Relaxed crystal structures

WMoGa2B2 (Pmmn), relaxed in r2SCAN:
{"group": "Pmmn", "origin": 2, "cell": {"a": 3.23, "b": 3.134, "c": 13.747}, "sites": [["Mo", "2a", 0.25, 0.25, 0.6603], ["W", "2b", 0.25, 0.75, 0.84], ["Ga", "2a", 0.25, 0.25, 0.4514], ["Ga", "2b", 0.25, 0.75, 0.0478], ["B", "2a", 0.25, 0.25, 0.2828], ["B", "2b", 0.25, 0.75, 0.2165]]}

WMoGa2B2 (Pmmn), relaxed in revTPSS:
{"group": "Pmmn", "origin": 2, "cell": {"a": 3.213, "b": 3.119, "c": 13.761}, "sites": [["Mo", "2a", 0.25, 0.25, 0.6605], ["W", "2b", 0.25, 0.75, 0.8399], ["Ga", "2a", 0.25, 0.25, 0.4515], ["Ga", "2b", 0.25, 0.75, 0.0477], ["B", "2a", 0.25, 0.25, 0.2829], ["B", "2b", 0.25, 0.75, 0.2164]]}

TaW2Ga2B4 (Immm), relaxed in r2SCAN:
{"group": "Immm", "cell": {"a": 3.218, "b": 19.166, "c": 3.139}, "sites": [["Ta", "2a", 0, 0, 0], ["W", "4h", 0, 0.1348, 0.5], ["Ga", "4h", 0, 0.2842, 0.5], ["B", "4g", 0, 0.4526, 0], ["B", "4h", 0, 0.405, 0.5]]}

TiW2Ga2B4 (Immm), relaxed in r2SCAN:
{"group": "Immm", "cell": {"a": 3.188, "b": 19.215, "c": 3.098}, "sites": [["Ti", "2a", 0, 0, 0], ["W", "4h", 0, 0.1336, 0.5], ["Ga", "4h", 0, 0.2853, 0.5], ["B", "4g", 0, 0.4539, 0], ["B", "4h", 0, 0.4077, 0.5]]}

TaMo2Ga2B4 (Immm), relaxed in r2SCAN:
{"group": "Immm", "cell": {"a": 3.222, "b": 19.167, "c": 3.135}, "sites": [["Ta", "2a", 0, 0, 0], ["Mo", "4h", 0, 0.1345, 0.5], ["Ga", "4h", 0, 0.2848, 0.5], ["B", "4g", 0, 0.4525, 0], ["B", "4h", 0, 0.4053, 0.5]]}

TaMoGaB3 (Cmcm), relaxed in r2SCAN:
{"group": "Cmcm", "cell": {"a": 3.252, "b": 24.489, "c": 3.121}, "sites": [["Ta", "4c", 0, 0.4446, 0.25], ["Mo", "4c", 0, 0.6592, 0.25], ["Ga", "4c", 0, 0.7771, 0.25], ["B", "4c", 0, 0.0183, 0.25], ["B", "4c", 0, 0.0922, 0.25], ["B", "4c", 0, 0.8709, 0.25]]}

VW2Ga2B4 (Immm), relaxed in r2SCAN:
{"group": "Immm", "cell": {"a": 3.149, "b": 19.134, "c": 3.091}, "sites": [["V", "2a", 0, 0, 0], ["W", "4h", 0, 0.1324, 0.5], ["Ga", "4h", 0, 0.2857, 0.5], ["B", "4g", 0, 0.4549, 0], ["B", "4h", 0, 0.409, 0.5]]}

NbMo2Ga2B4 (Immm), relaxed in r2SCAN:
{"group": "Immm", "cell": {"a": 3.229, "b": 19.166, "c": 3.139}, "sites": [["Nb", "2a", 0, 0, 0], ["Mo", "4h", 0, 0.1348, 0.5], ["Ga", "4h", 0, 0.2847, 0.5], ["B", "4g", 0, 0.4522, 0], ["B", "4h", 0, 0.4049, 0.5]]}

TaMo2Ga2B4 (P42/mmc), relaxed in r2SCAN:
{"group": "P4_2/mmc", "cell": {"a": 3.176, "c": 19.185}, "sites": [["Ta", "2a", 0, 0, 0], ["Mo", "4i", 0, 0.5, 0.1346], ["Ga", "4i", 0, 0.5, 0.2848], ["B", "4h", 0.5, 0.5, 0.0476], ["B", "4i", 0, 0.5, 0.4053]]}

TaMo2Ga2B4 (Pmma), relaxed in r2SCAN:
{"group": "Pmma", "cell": {"a": 3.126, "b": 3.251, "c": 19.08}, "sites": [["Ta", "2f", 0.25, 0.5, 0.9289], ["Mo", "2f", 0.25, 0.5, 0.2038], ["Mo", "2e", 0.25, 0, 0.5644], ["Ga", "2e", 0.25, 0, 0.7138], ["Ga", "2f", 0.25, 0.5, 0.3557], ["B", "2e", 0.25, 0, 0.0234], ["B", "2e", 0.25, 0, 0.1183], ["B", "2e", 0.25, 0, 0.8341], ["B", "2f", 0.25, 0.5, 0.4766]]}
